Relaxed structures: Os(0001) on CuAlO2(01−12) (delafossite structure)

The metal film is strained to fit the substrate, and the learned potential PET-MAD placed it. DFT then relaxed the substrate's upper half and the film's two nearest planes, with the rest of the film rigid.

The substrate's slab alone (24 Al, 24 Cu and 48 O atoms), relaxed in r2SCAN+rVV10:
96
Lattice="5.6711 5.8723 0 -11.3422 5.8723 0 0 0 27.7627" pbc="T T F"
O -5.672 3.139 5.5
O -2.836 3.139 5.5
O -0.001 3.139 5.5
O 2.835 3.139 5.5
O -5.672 9.011 5.5
O -2.836 9.011 5.5
Cu 0 1.36 6.016
Cu -8.507 7.232 6.016
Cu -5.671 7.232 6.016
Cu -2.836 7.232 6.016
Cu 0 7.232 6.016
Cu 2.835 7.232 6.016
Al -7.089 4.103 6.074
Al -4.254 4.103 6.074
Al -1.418 4.103 6.074
Al 1.417 4.103 6.074
Al -7.089 9.975 6.074
Al -4.254 9.975 6.074
O -8.507 5.404 6.423
O -5.671 5.404 6.423
O -2.836 5.404 6.423
O 0 5.404 6.423
O 2.835 5.404 6.423
O -5.671 11.276 6.423
O -7.089 3.844 7.895
O -4.254 3.844 7.895
O -1.418 3.844 7.895
O 1.418 3.844 7.895
O -7.089 9.716 7.895
O -4.254 9.716 7.895
Al -8.507 5.018 8.34
Al -5.671 5.018 8.34
Al -2.836 5.018 8.34
Al 0 5.018 8.34
Al 2.835 5.018 8.34
Al -5.671 10.89 8.34
Cu -1.418 2.053 8.383
Cu 1.418 2.053 8.383
Cu -7.089 7.926 8.383
Cu -4.253 7.926 8.383
Cu -1.418 7.926 8.383
Cu 1.418 7.926 8.383
O -9.924 6.143 8.871
O -7.089 6.143 8.871
O -4.253 6.143 8.871
O -1.418 6.143 8.871
O 1.418 6.143 8.871
O 4.253 6.143 8.871
O -8.507 4.543 10.214
O -5.671 4.543 10.214
O -2.836 4.543 10.214
O 0 4.543 10.214
O 2.835 4.543 10.214
O -5.671 10.415 10.214
Cu -2.836 2.759 10.692
Cu 0 2.759 10.692
Al -9.925 5.667 10.732
Al -7.089 5.667 10.732
Al -4.254 5.667 10.732
Al -1.418 5.667 10.732
Al 1.417 5.667 10.732
Al 4.253 5.667 10.732
Cu -8.507 8.632 10.692
Cu -5.671 8.632 10.692
Cu -2.836 8.632 10.692
Cu 0 8.632 10.692
O 0 0.969 11.175
O -8.507 6.841 11.175
O -5.671 6.841 11.175
O -2.836 6.841 11.175
O 0 6.841 11.175
O 2.835 6.841 11.175
O -9.925 5.286 12.652
O -7.089 5.286 12.652
O -4.254 5.286 12.652
O -1.418 5.286 12.652
O 1.417 5.286 12.652
O 4.253 5.286 12.652
Al 0 0.713 12.997
Al -8.507 6.585 12.997
Al -5.671 6.585 12.997
Al -2.836 6.585 12.997
Al 0 6.585 12.997
Al 2.835 6.585 12.997
Cu -4.254 3.457 13.057
Cu -1.418 3.457 13.057
Cu 1.418 3.457 13.057
Cu -7.089 9.329 13.057
Cu -4.254 9.329 13.057
Cu -1.418 9.329 13.057
O -1.418 1.678 13.571
O 1.417 1.678 13.571
O -7.089 7.55 13.571
O -4.254 7.55 13.571
O -1.418 7.55 13.571
O 1.417 7.55 13.571

The strained film alone (60 Os atoms), relaxed in r2SCAN+rVV10:
60
Lattice="5.6711 5.8723 0 -11.3422 5.8723 0 0 0 27.7627" pbc="T T F"
Os -1.092 1.511 15.952
Os -3.738 2.294 15.952
Os 0.799 3.469 15.952
Os -1.848 4.252 15.952
Os -4.495 5.035 15.952
Os 2.689 5.426 15.952
Os -7.141 5.818 15.952
Os 0.042 6.209 15.952
Os -9.788 6.601 15.952
Os -2.604 6.992 15.952
Os -5.251 7.775 15.952
Os -7.897 8.558 15.952
Os -0.714 8.95 15.952
Os -3.36 9.732 15.952
Os -6.007 10.515 15.952
Os 0.44 1.901 18.018
Os -2.207 2.683 18.018
Os -4.854 3.466 18.018
Os 2.33 3.858 18.018
Os -7.5 4.249 18.018
Os -0.317 4.641 18.018
Os -2.963 5.424 18.018
Os 4.22 5.815 18.018
Os -5.61 6.207 18.018
Os 1.574 6.598 18.018
Os -8.256 6.99 18.018
Os -1.073 7.381 18.018
Os -3.719 8.164 18.018
Os -6.366 8.947 18.018
Os -4.475 10.905 18.018
Os -1.089 1.512 20.144
Os -3.736 2.295 20.144
Os 0.801 3.47 20.144
Os -1.845 4.253 20.144
Os -4.492 5.036 20.144
Os 2.691 5.427 20.144
Os -7.138 5.819 20.144
Os 0.045 6.21 20.144
Os -9.785 6.601 20.144
Os -2.602 6.993 20.144
Os -5.248 7.776 20.144
Os -7.895 8.559 20.144
Os -0.711 8.95 20.144
Os -3.358 9.733 20.144
Os -6.004 10.516 20.144
Os 0.423 1.904 22.3
Os -2.224 2.687 22.3
Os -4.87 3.47 22.3
Os 2.313 3.861 22.3
Os -7.517 4.253 22.3
Os -0.333 4.644 22.3
Os -2.98 5.427 22.3
Os 4.204 5.819 22.3
Os -5.626 6.21 22.3
Os 1.557 6.602 22.3
Os -8.273 6.993 22.3
Os -1.089 7.385 22.3
Os -3.736 8.168 22.3
Os -6.382 8.95 22.3
Os -4.492 10.908 22.3
